Relaxed point defects in SnO2 (P42/mnm)

Each is one defect in a periodic cell, named by the atoms that it adds and removes. Nearby atoms may have rearranged, and its site needn't be the most stable one. Unless it was free, the lattice is the bulk crystal's, which may come from another functional.

Ti in place of one Sn atom (O96Sn47Ti), loosely relaxed in r2SCAN:
144
Lattice="-9.52 -9.52 0 9.52 -9.52 0 0 -9.52 9.6024" pbc="T T T"
Ti 0.002 -19.037 0.003
O -1.465 -15.716 0
Sn -0.005 -14.275 0
O -3.302 -12.822 0.001
O 1.453 -12.823 0
O -6.195 -10.986 0
O -1.455 -10.975 0
O 3.303 -10.973 0.001
Sn -4.755 -9.525 0
Sn 0 -9.52 0.001
Sn 4.755 -9.515 0
O -8.105 -8.104 0
O -3.303 -8.067 0
O 1.454 -8.065 0
O 6.195 -8.053 0
O -6.222 -6.223 0
O -1.453 -6.217 0
O 3.303 -6.218 0
Sn -4.76 -4.76 0
Sn 0.005 -4.765 0
Sn 4.76 -4.76 0
O -3.298 -3.297 0
O 1.466 -3.324 0
O -1.415 -1.416 0
O -0.906 -18.136 1.515
O -8.614 -10.425 1.515
Sn -2.373 -16.667 1.588
Sn 2.367 -16.673 1.588
O -3.833 -15.207 1.602
O 0.92 -15.209 1.596
O -5.687 -13.353 1.602
O -0.922 -13.351 1.604
O 3.834 -13.354 1.598
Sn -7.147 -11.893 1.589
Sn -2.38 -11.9 1.604
Sn 2.378 -11.899 1.602
Sn 7.154 -11.886 1.587
O -3.83 -10.441 1.604
O 0.923 -10.443 1.608
O 5.689 -10.44 1.597
O -5.69 -8.6 1.596
O -0.924 -8.597 1.608
O 3.83 -8.598 1.604
Sn -2.379 -7.141 1.602
Sn 2.38 -7.14 1.603
O -3.834 -5.686 1.598
O 0.922 -5.689 1.604
O -0.92 -3.831 1.597
O -1.449 -20.489 3.192
Sn 0 -19.04 3.158
O -3.292 -17.595 3.193
O 1.449 -17.59 3.191
O -6.216 -15.736 3.205
O -1.445 -15.748 3.192
O 3.3 -15.74 3.19
Sn -4.76 -14.28 3.196
Sn 0.001 -14.28 3.2
Sn 4.76 -14.28 3.199
O -8.075 -12.812 3.193
O -3.304 -12.824 3.205
O 1.454 -12.823 3.204
O 6.221 -12.819 3.19
O -6.227 -10.965 3.193
O -1.454 -10.975 3.209
O 3.303 -10.974 3.204
Sn -4.76 -9.519 3.2
Sn 0 -9.52 3.216
Sn 4.76 -9.521 3.2
O -3.303 -8.065 3.204
O 1.455 -8.065 3.208
O -1.454 -6.217 3.204
Sn -0.001 -4.76 3.2
O 0.922 -19.962 4.777
O -5.683 -18.114 4.803
O -0.922 -18.118 4.777
O 3.836 -18.115 4.8
Sn -7.139 -16.658 4.806
Sn -2.379 -16.661 4.797
Sn 2.382 -16.658 4.796
Sn 7.141 -16.661 4.806
O -8.594 -15.203 4.803
O -3.834 -15.205 4.801
O 0.926 -15.204 4.8
O 5.685 -15.205 4.801
O -5.685 -13.355 4.801
O -0.926 -13.357 4.803
O 3.835 -13.355 4.801
O 8.594 -13.356 4.8
Sn -7.141 -11.899 4.797
Sn -2.381 -11.901 4.807
Sn 2.379 -11.899 4.806
Sn 7.138 -11.902 4.796
O -3.836 -10.445 4.803
O 0.923 -10.442 4.826
O 5.684 -10.446 4.8
O -0.922 -8.597 4.826
Sn 0.001 -23.8 6.403
O 1.454 -22.343 6.399
O -1.454 -20.494 6.394
O 3.303 -20.494 6.399
Sn -4.76 -19.039 6.403
Sn 0 -19.04 6.388
Sn 4.76 -19.041 6.403
O -3.303 -17.586 6.399
O 1.454 -17.585 6.394
O 6.227 -17.594 6.41
O -6.22 -15.74 6.412
O -1.454 -15.737 6.399
O 3.304 -15.736 6.398
O 8.075 -15.747 6.41
Sn -4.76 -14.279 6.404
Sn -0.001 -14.28 6.403
Sn 4.76 -14.28 6.407
O -3.3 -12.819 6.413
O 1.445 -12.813 6.41
O 6.216 -12.824 6.398
O -1.449 -10.969 6.411
O 3.293 -10.965 6.41
Sn 0 -9.519 6.444
O 1.449 -8.07 6.411
O 0.92 -24.729 8.007
O -0.922 -22.87 7.999
O 3.834 -22.875 8.005
Sn -2.38 -21.42 7.999
Sn 2.379 -21.418 8.002
O -3.83 -19.961 7.998
O 0.923 -19.963 7.996
O 5.689 -19.959 8.007
O -5.689 -18.12 8.007
O -0.923 -18.117 7.996
O 3.83 -18.118 7.999
Sn -7.154 -16.674 8.015
Sn -2.378 -16.661 8.002
Sn 2.38 -16.66 7.999
Sn 7.148 -16.668 8.014
O -3.835 -15.206 8.005
O 0.922 -15.21 7.999
O 5.688 -15.207 8.001
O -0.92 -13.351 8.006
O 3.833 -13.353 8.001
Sn -2.366 -11.885 8.015
Sn 2.372 -11.892 8.014
O 8.615 -18.134 8.087
O 0.907 -10.424 8.087

Cr in place of one Sn atom (CrO48Sn23, atomic moments summing to 1.8 μB), relaxed in r2SCAN:
72
Lattice="9.52 0 0 0 9.52 0 0 0 9.6024" pbc="T T T"
O 1.376 1.375 -0.001
O 8.638 0.894 1.498
O 0.895 8.636 1.5
O 3.826 0.916 1.596
Sn 2.354 2.353 1.591
Sn 7.172 2.364 1.585
O 0.916 3.825 1.596
O 5.697 3.836 1.594
O 3.837 5.696 1.594
O 8.618 5.708 1.597
Sn 2.366 7.171 1.584
Sn 7.178 7.176 1.591
O 5.71 8.617 1.596
Sn 0.009 0.007 3.166
Sn 4.769 0.009 3.198
O 6.244 1.448 3.191
O 1.458 1.458 3.208
O 3.306 3.305 3.183
O 8.09 3.292 3.19
Sn 0.01 4.768 3.199
Sn 4.768 4.767 3.192
O 1.45 6.243 3.191
O 6.229 6.228 3.185
O 3.294 8.088 3.19
O 8.077 8.076 3.205
O 3.855 0.942 4.799
O 8.609 0.924 4.8
Sn 2.399 2.398 4.799
Sn 7.159 2.38 4.799
O 5.696 3.838 4.799
O 0.943 3.855 4.8
O 3.838 5.694 4.799
O 8.594 5.679 4.799
Sn 7.139 7.138 4.8
Sn 2.381 7.158 4.8
O 0.925 8.608 4.799
O 5.681 8.593 4.8
Sn 0.008 0.008 6.434
Sn 4.769 0.009 6.401
O 6.243 1.449 6.409
O 1.459 1.457 6.392
O 3.306 3.305 6.416
O 8.089 3.293 6.409
Sn 0.009 4.769 6.402
Sn 4.768 4.766 6.407
O 1.449 6.244 6.409
O 6.228 6.228 6.414
O 3.293 8.088 6.41
O 8.077 8.076 6.394
O 3.826 0.916 8.003
Sn 2.354 2.353 8.009
Sn 7.172 2.365 8.015
O 0.917 3.825 8.003
O 5.697 3.837 8.005
O 3.837 5.696 8.005
O 8.618 5.709 8.003
Sn 2.365 7.171 8.016
Sn 7.178 7.177 8.008
O 5.71 8.618 8.003
O 8.637 0.895 8.099
O 0.895 8.637 8.1
Cr 0.004 0.002 9.6
Sn 4.769 0.009 9.601
O 6.202 1.476 9.601
O 3.281 3.28 9.601
O 8.059 3.336 9.601
Sn 0.009 4.769 9.6
Sn 4.765 4.765 9.601
O 1.477 6.201 9.601
O 6.251 6.25 9.601
O 3.337 8.059 9.601
O 8.157 8.156 9.601

Cr in place of one Sn atom (CrO48Sn23, charge -2), loosely relaxed in r2SCAN:
72
Lattice="9.52 0 0 0 9.52 0 0 0 9.6024" pbc="T T T"
Sn 4.765 0.012 -0.001
O 6.201 1.474 -0.001
O 3.34 8.059 0.002
O 8.67 0.936 1.538
O 0.885 8.615 1.539
O 3.827 0.922 1.6
Sn 2.339 2.343 1.576
Sn 7.189 2.353 1.588
O 0.925 3.835 1.599
O 5.705 3.828 1.591
O 3.828 5.703 1.594
O 8.614 5.701 1.598
Sn 2.35 7.184 1.589
Sn 7.179 7.173 1.591
O 5.712 8.617 1.593
Sn 0.011 0.009 3.166
Sn 4.77 0.01 3.197
O 6.239 1.449 3.196
O 1.471 1.466 3.219
O 3.306 3.306 3.174
O 8.085 3.31 3.197
Sn 0.012 4.769 3.199
Sn 4.764 4.762 3.184
O 1.453 6.231 3.198
O 6.22 6.22 3.184
O 3.304 8.085 3.195
O 8.066 8.071 3.212
O 3.859 0.95 4.801
O 8.604 0.929 4.801
Sn 2.407 2.406 4.799
Sn 7.16 2.381 4.799
O 5.69 3.834 4.798
O 0.951 3.858 4.799
O 3.835 5.69 4.801
O 8.59 5.675 4.801
Sn 7.133 7.131 4.799
Sn 2.382 7.159 4.8
O 0.93 8.603 4.799
O 5.676 8.589 4.799
Sn 0.01 0.01 6.434
Sn 4.77 0.01 6.4
O 1.467 1.47 6.38
O 6.231 1.452 6.402
O 3.307 3.305 6.425
O 8.085 3.304 6.404
Sn 0.012 4.768 6.402
Sn 4.763 4.763 6.415
O 1.45 6.238 6.404
O 6.221 6.22 6.416
O 3.311 8.083 6.402
O 8.071 8.065 6.387
O 3.836 0.924 8
Sn 2.344 2.337 8.024
Sn 7.183 2.35 8.01
O 0.923 3.826 7.999
O 5.703 3.827 8.005
O 3.829 5.704 8.008
O 8.618 5.711 8.006
Sn 2.354 7.189 8.013
Sn 7.174 7.179 8.009
O 5.702 8.613 8.002
O 8.614 0.886 8.06
O 0.938 8.669 8.06
O 1.395 1.394 9.601
O 3.29 3.289 9.601
O 8.06 3.339 9.597
Sn 0.013 4.764 9.6
Sn 4.763 4.763 9.601
O 1.474 6.199 9.601
O 6.244 6.242 9.601
O 8.15 8.149 9.601
Cr 9.491 9.49 9.599

Cr in place of one Sn atom (CrO48Sn23, charge -1, atomic moments summing to 2.7 μB), relaxed in r2SCAN:
72
Lattice="9.52 0 0 0 9.52 0 0 0 9.6024" pbc="T T T"
O 3.84 0.923 1.602
O 8.619 0.912 1.552
Sn 2.352 2.352 1.581
Sn 7.179 2.356 1.589
O 0.924 3.839 1.602
O 5.701 3.832 1.598
O 3.833 5.7 1.598
O 8.611 5.694 1.602
Sn 2.357 7.179 1.589
Sn 7.179 7.179 1.581
O 0.913 8.618 1.552
O 5.695 8.61 1.602
Sn 0.009 0.007 3.16
Sn 4.769 0.009 3.199
O 1.466 1.465 3.214
O 6.229 1.458 3.2
O 3.308 3.307 3.182
O 8.079 3.307 3.199
Sn 0.01 4.768 3.199
Sn 4.768 4.767 3.189
O 1.459 6.229 3.2
O 6.228 6.227 3.185
O 3.308 8.078 3.199
O 8.07 8.069 3.211
O 3.853 0.939 4.8
O 8.609 0.925 4.8
Sn 2.4 2.399 4.8
Sn 7.159 2.38 4.799
O 5.694 3.841 4.799
O 0.941 3.852 4.8
O 3.842 5.693 4.799
O 8.596 5.681 4.8
Sn 7.138 7.137 4.8
Sn 2.381 7.158 4.799
O 0.926 8.608 4.799
O 5.682 8.595 4.8
Sn 0.009 0.008 6.439
Sn 4.769 0.008 6.4
O 1.466 1.465 6.386
O 6.229 1.458 6.399
O 3.308 3.307 6.417
O 8.079 3.307 6.4
Sn 0.009 4.768 6.4
Sn 4.768 4.767 6.41
O 1.459 6.229 6.399
O 6.228 6.227 6.415
O 3.308 8.078 6.4
O 8.07 8.069 6.388
O 3.84 0.923 7.997
O 8.619 0.912 8.047
Sn 2.352 2.352 8.019
Sn 7.179 2.356 8.01
O 0.924 3.839 7.997
O 5.701 3.832 8.001
O 3.833 5.701 8.001
O 8.611 5.694 7.997
Sn 2.357 7.179 8.01
Sn 7.179 7.179 8.018
O 0.912 8.618 8.048
O 5.695 8.61 7.997
Cr 0.003 0.003 9.601
Sn 4.769 0.008 9.601
O 1.429 1.428 9.601
O 6.199 1.478 9.601
O 3.303 3.302 9.601
O 8.058 3.337 9.601
Sn 0.009 4.768 9.601
Sn 4.767 4.767 9.601
O 1.479 6.198 9.601
O 6.231 6.23 9.601
O 3.338 8.057 9.601
O 8.101 8.1 9.601

Cr in place of one Sn atom (CrO96Sn47, charge +1, atomic moments summing to 1 μB), relaxed in r2SCAN:
144
Lattice="-9.52 -9.52 0 9.52 -9.52 0 0 -9.52 9.6024" pbc="T T T"
O -1.46 -15.723 0
Sn -0.003 -14.27 0
O -3.303 -12.823 0
O 1.457 -12.827 0
O -6.203 -10.98 0
O -1.455 -10.975 0
O 3.307 -10.978 0
Cr -9.518 -9.519 0
Sn -4.751 -9.523 0
Sn 0 -9.52 0
Sn 4.75 -9.517 0
O -8.171 -8.171 0
O -3.307 -8.062 0
O 1.455 -8.065 0
O 6.203 -8.06 0
O -6.247 -6.247 0
O -1.458 -6.213 0
O 3.303 -6.217 0
Sn -4.76 -4.76 0
Sn 0.003 -4.77 0
Sn 4.76 -4.76 0
O -3.273 -3.273 0
O 1.46 -3.317 0
O -1.35 -1.35 0
O -0.874 -18.167 1.442
O -8.647 -10.395 1.442
Sn -2.377 -16.663 1.582
Sn 2.363 -16.677 1.598
O -3.832 -15.208 1.601
O 0.915 -15.227 1.588
O -5.688 -13.352 1.601
O -0.921 -13.356 1.605
O 3.837 -13.358 1.594
Sn -7.143 -11.897 1.582
Sn -2.379 -11.899 1.602
Sn 2.377 -11.898 1.602
Sn 7.158 -11.882 1.597
O -3.836 -10.441 1.605
O 0.923 -10.443 1.608
O 5.707 -10.435 1.588
O -5.708 -8.605 1.588
O -0.923 -8.597 1.608
O 3.836 -8.599 1.605
Sn -2.378 -7.143 1.602
Sn 2.379 -7.141 1.602
O -3.837 -5.683 1.594
O 0.921 -5.684 1.605
O -0.915 -3.813 1.588
O -1.442 -20.482 3.183
Sn 0 -19.04 3.162
O -3.27 -17.612 3.18
O 1.442 -17.597 3.183
O -1.428 -15.771 3.18
O -6.215 -15.735 3.201
O 3.297 -15.743 3.192
Sn -4.76 -14.28 3.197
Sn 0.005 -14.284 3.199
Sn 4.76 -14.28 3.201
O -8.092 -12.789 3.18
O -3.305 -12.825 3.201
O 1.457 -12.827 3.204
O 6.223 -12.817 3.191
O -1.455 -10.975 3.209
O 3.307 -10.978 3.204
O -6.251 -10.948 3.18
Sn -4.764 -9.515 3.199
Sn 0 -9.52 3.217
Sn 4.764 -9.525 3.199
O -3.307 -8.062 3.204
O 1.455 -8.065 3.209
O -1.458 -6.213 3.204
Sn -0.005 -4.756 3.199
O 0.922 -19.961 4.771
O -5.682 -18.112 4.799
O -0.922 -18.118 4.771
O 3.838 -18.113 4.803
Sn -7.138 -16.658 4.802
Sn -2.376 -16.664 4.794
Sn 2.382 -16.658 4.8
O -8.592 -15.202 4.799
O -3.832 -15.207 4.798
O 0.928 -15.202 4.803
O 5.688 -15.207 4.804
O -5.687 -13.352 4.798
O -0.928 -13.358 4.799
O 3.832 -13.352 4.805
O 8.592 -13.358 4.803
Sn -7.144 -11.896 4.794
Sn -2.382 -11.902 4.802
Sn 2.376 -11.896 4.809
Sn 7.138 -11.902 4.8
O -3.838 -10.447 4.799
O 0.922 -10.441 4.832
O 5.682 -10.448 4.803
O -0.922 -8.598 4.832
Sn -2.376 -7.144 4.808
Sn 0.005 -23.804 6.403
O 1.457 -22.347 6.398
O -1.455 -20.495 6.393
O 3.307 -20.498 6.398
Sn -4.764 -19.035 6.403
Sn 0 -19.04 6.386
Sn 4.764 -19.045 6.403
O -3.307 -17.583 6.398
O 1.455 -17.585 6.394
O 6.25 -17.612 6.423
O 8.092 -15.77 6.422
O -6.223 -15.743 6.41
O -1.458 -15.733 6.398
O 3.305 -15.735 6.402
Sn -4.76 -14.28 6.401
Sn -0.005 -14.276 6.403
Sn 4.76 -14.28 6.406
O -3.297 -12.817 6.411
O 1.428 -12.79 6.423
O 6.215 -12.825 6.401
O -1.442 -10.962 6.419
O 3.27 -10.948 6.423
Sn 0 -9.52 6.441
O 1.443 -8.077 6.419
O 0.915 -24.747 8.014
O -0.921 -22.876 7.997
O 3.837 -22.878 8.009
Sn -2.379 -21.419 8
Sn 2.377 -21.417 8.001
O -3.836 -19.961 7.997
O 0.923 -19.963 7.994
O 5.707 -19.955 8.014
O -5.707 -18.125 8.014
O -0.923 -18.117 7.994
O 3.836 -18.119 7.997
Sn -7.157 -16.677 8.005
Sn -2.377 -16.663 8.001
Sn 2.379 -16.661 8
Sn 7.143 -16.663 8.02
O -3.838 -15.203 8.009
O 0.921 -15.204 7.997
O 5.688 -15.208 8.001
O 3.832 -13.352 8.001
O -0.915 -13.333 8.014
Sn -2.362 -11.882 8.005
Sn 2.377 -11.897 8.02
O 8.647 -18.165 8.16
O 0.875 -10.392 8.16

Fe in place of one Sn atom (FeO48Sn23, atomic moments summing to 1.9 μB), loosely relaxed in r2SCAN:
72
Lattice="9.52 0 0 0 9.52 0 0 0 9.6024" pbc="T T T"
Sn 4.761 4.76 -0.001
O 8.163 8.159 -0.001
O 8.643 0.876 1.478
O 0.879 8.643 1.48
O 3.819 0.91 1.597
Sn 2.343 2.342 1.592
Sn 7.167 2.353 1.579
O 0.912 3.82 1.597
O 5.692 3.829 1.591
O 3.829 5.69 1.591
O 8.609 5.7 1.597
Sn 2.355 7.166 1.578
Sn 7.179 7.179 1.592
O 5.702 8.61 1.596
Sn 0.001 0.001 3.162
Sn 4.761 0 3.195
O 6.245 1.434 3.187
O 1.45 1.452 3.209
O 3.3 3.298 3.182
O 8.088 3.275 3.186
Sn 0.001 4.76 3.196
Sn 4.761 4.76 3.188
O 1.434 6.245 3.186
O 6.222 6.222 3.183
O 3.277 8.086 3.186
O 8.071 8.07 3.21
O 3.853 0.937 4.799
O 8.603 0.917 4.801
Sn 2.394 2.393 4.799
Sn 7.15 2.371 4.799
O 5.69 3.832 4.799
O 0.939 3.853 4.8
O 3.832 5.688 4.799
O 8.583 5.667 4.8
Sn 2.372 7.148 4.799
Sn 7.128 7.127 4.8
O 0.919 8.603 4.8
O 5.668 8.583 4.8
Sn 0.001 0.002 6.439
Sn 4.761 0 6.404
O 6.244 1.434 6.413
O 1.453 1.451 6.389
O 3.3 3.298 6.417
O 8.087 3.276 6.412
Sn 0.001 4.76 6.404
Sn 4.761 4.76 6.41
O 1.434 6.245 6.413
O 6.223 6.222 6.418
O 3.277 8.085 6.412
O 8.073 8.069 6.389
O 3.82 0.91 8.003
Sn 2.343 2.341 8.008
Sn 7.166 2.355 8.021
O 0.912 3.819 8.003
O 5.691 3.83 8.009
O 3.83 5.69 8.009
O 8.609 5.7 8.003
Sn 2.355 7.166 8.021
Sn 7.18 7.179 8.008
O 5.702 8.61 8.003
O 8.641 0.879 8.119
O 0.881 8.642 8.118
Fe 0.003 0.001 9.6
Sn 4.761 0.001 9.601
O 1.358 1.359 9.601
O 6.191 1.469 9.601
O 3.267 3.265 9.6
O 8.053 3.328 9.601
Sn 0.001 4.76 9.601
O 1.468 6.191 9.601
O 6.254 6.254 9.601
O 3.331 8.051 9.601

Fe in place of one Sn atom (FeO48Sn23, charge +2), loosely relaxed in r2SCAN:
72
Lattice="9.52 0 0 0 9.52 0 0 0 9.6024" pbc="T T T"
O 6.207 1.457 0
O 8.059 3.318 0
Fe 0.005 9.519 0.001
O 8.661 0.865 1.434
O 0.864 8.651 1.438
O 3.81 0.91 1.59
Sn 2.357 2.359 1.602
Sn 7.147 2.374 1.58
O 0.907 3.81 1.591
O 5.683 3.833 1.59
O 3.837 5.686 1.589
O 8.615 5.713 1.591
Sn 2.373 7.147 1.579
Sn 7.162 7.164 1.601
O 5.705 8.609 1.591
O 1.445 1.442 3.194
O 6.259 1.421 3.178
O 3.297 3.3 3.188
O 8.096 3.265 3.178
Sn 0.002 4.76 3.197
Sn 4.76 4.761 3.196
O 6.224 6.221 3.188
O 1.429 6.253 3.18
O 3.263 8.095 3.179
O 8.075 8.079 3.194
Sn 0.004 9.516 3.177
Sn 4.76 9.518 3.197
O 3.855 0.941 4.798
O 8.604 0.92 4.799
Sn 2.387 2.385 4.8
Sn 7.149 2.372 4.799
O 5.69 3.827 4.798
O 0.94 3.85 4.8
O 3.832 5.693 4.8
O 8.583 5.669 4.798
Sn 2.373 7.147 4.8
Sn 7.135 7.134 4.8
O 0.918 8.599 4.801
O 5.666 8.577 4.8
Sn 4.762 0.001 6.402
Sn 9.518 0.003 6.424
O 1.448 1.44 6.404
O 6.256 1.425 6.418
O 3.299 3.299 6.41
O 8.092 3.267 6.418
Sn -0.001 4.758 6.402
Sn 4.763 4.759 6.403
O 6.226 6.218 6.411
O 1.427 6.252 6.421
O 3.264 8.097 6.421
O 8.078 8.076 6.404
O 3.816 0.91 8.008
Sn 2.361 2.356 7.995
Sn 7.152 2.368 8.018
O 0.906 3.805 8.008
O 5.686 3.83 8.009
O 3.839 5.685 8.009
O 8.615 5.709 8.008
Sn 2.376 7.144 8.02
Sn 7.165 7.161 7.997
O 5.711 8.61 8.008
O 8.657 0.866 8.158
O 0.865 8.652 8.165
Sn 4.761 -0.001 9.601
O 1.336 1.329 9.6
O 3.26 3.262 9.6
Sn 0.001 4.76 9.601
Sn 4.762 4.759 9.6
O 1.463 6.2 9.599
O 6.261 6.257 9.6
O 3.315 8.062 9.599
O 8.185 8.189 9.6

Fe in place of one Sn atom (FeO48Sn23, charge -4), loosely relaxed in r2SCAN:
72
Lattice="9.52 0 0 0 9.52 0 0 0 9.6024" pbc="T T T"
Sn 4.757 0.012 0
Fe 9.516 0.011 0
O 1.417 1.438 0.001
O 6.177 1.484 0
O 3.3 3.312 0
O 8.048 3.347 0
Sn 4.757 4.771 0
Sn 9.517 4.772 0
O 1.467 6.195 0.001
O 6.213 6.231 0.001
O 3.338 8.057 0.001
O 8.096 8.105 0
O 3.828 0.93 1.607
O 8.6 0.921 1.573
Sn 2.33 2.344 1.572
Sn 7.18 2.348 1.59
O 0.92 3.845 1.603
O 5.701 3.829 1.595
O 3.812 5.713 1.601
O 8.594 5.697 1.607
Sn 2.333 7.196 1.591
Sn 7.184 7.198 1.572
O 0.912 8.621 1.566
O 5.686 8.612 1.603
Sn 9.518 0.009 3.147
Sn 4.757 0.012 3.2
O 1.453 1.47 3.22
O 6.206 1.464 3.205
O 3.299 3.31 3.178
O 8.068 3.318 3.204
Sn 4.757 4.771 3.185
Sn 9.517 4.772 3.199
O 1.447 6.223 3.206
O 6.214 6.231 3.178
O 3.309 8.078 3.205
O 8.062 8.07 3.221
O 3.839 0.947 4.804
O 8.595 0.929 4.803
Sn 2.39 2.405 4.802
Sn 7.149 2.379 4.801
O 5.688 3.843 4.799
O 0.935 3.857 4.799
O 3.826 5.698 4.804
O 8.577 5.684 4.804
Sn 7.122 7.137 4.801
Sn 2.365 7.163 4.802
O 0.919 8.612 4.8
O 5.674 8.596 4.799
Sn 4.756 0.012 6.404
O 1.452 1.471 6.383
O 6.206 1.464 6.397
O 3.299 3.31 6.425
O 8.068 3.318 6.398
Sn 4.757 4.771 6.419
Sn 9.516 4.772 6.404
O 1.447 6.224 6.399
O 6.214 6.231 6.425
O 3.308 8.077 6.398
O 8.061 8.07 6.382
Sn 9.517 0.01 6.456
O 3.828 0.931 8.001
O 8.6 0.92 8.034
Sn 2.33 2.343 8.031
Sn 7.181 2.348 8.012
O 0.92 3.845 7.995
O 5.701 3.829 8.002
O 3.812 5.713 8.008
O 8.593 5.696 8.001
Sn 2.332 7.196 8.013
Sn 7.184 7.198 8.031
O 0.913 8.621 8.031
O 5.687 8.612 7.996

Fe in place of one Sn atom (FeO48Sn23, charge +1, atomic moments summing to 2.9 μB), loosely relaxed in r2SCAN:
72
Lattice="9.52 0 0 0 9.52 0 0 0 9.6024" pbc="T T T"
Sn 4.761 4.76 -0.001
O 8.653 0.867 1.433
O 0.868 8.653 1.436
O 3.822 0.915 1.595
Sn 2.356 2.355 1.6
Sn 7.145 2.376 1.579
O 0.916 3.822 1.595
O 5.685 3.836 1.593
O 3.836 5.684 1.593
O 8.606 5.698 1.595
Sn 2.377 7.144 1.578
Sn 7.165 7.164 1.6
O 5.699 8.605 1.595
Sn 0.001 0 3.178
Sn 4.761 0 3.196
O 1.439 1.441 3.195
O 6.262 1.422 3.179
O 3.298 3.297 3.19
O 8.099 3.259 3.179
Sn 0.001 4.76 3.196
Sn 4.761 4.76 3.196
O 6.224 6.223 3.191
O 1.425 6.26 3.179
O 3.262 8.096 3.179
O 8.08 8.081 3.196
O 3.852 0.937 4.799
O 8.602 0.919 4.8
Sn 2.386 2.385 4.799
Sn 7.151 2.371 4.8
O 5.693 3.829 4.799
O 0.939 3.851 4.8
O 3.829 5.692 4.8
O 8.583 5.669 4.799
Sn 2.371 7.15 4.8
Sn 7.136 7.135 4.8
O 0.92 8.601 4.799
O 5.67 8.582 4.8
Sn 0.001 0 6.421
Sn 4.761 0 6.403
O 1.441 1.439 6.404
O 6.26 1.424 6.42
O 3.298 3.296 6.408
O 8.097 3.261 6.42
Sn 0.001 4.76 6.403
Sn 4.761 4.76 6.403
O 6.224 6.223 6.409
O 1.423 6.261 6.42
O 3.26 8.098 6.42
O 8.082 8.079 6.404
O 3.823 0.915 8.004
Sn 2.356 2.355 7.999
Sn 7.145 2.376 8.021
O 0.916 3.822 8.004
O 5.685 3.836 8.007
O 3.837 5.684 8.006
O 8.606 5.698 8.005
Sn 2.377 7.144 8.021
Sn 7.166 7.165 7.999
O 5.7 8.606 8.004
O 8.653 0.867 8.164
O 0.868 8.652 8.166
Fe 0.001 0 9.601
Sn 4.761 0 9.601
O 1.369 1.368 9.601
O 6.198 1.468 9.601
O 3.27 3.269 9.601
O 8.053 3.323 9.601
Sn 0.001 4.76 9.601
O 1.469 6.197 9.601
O 6.252 6.251 9.601
O 3.324 8.052 9.601
O 8.153 8.152 9.601
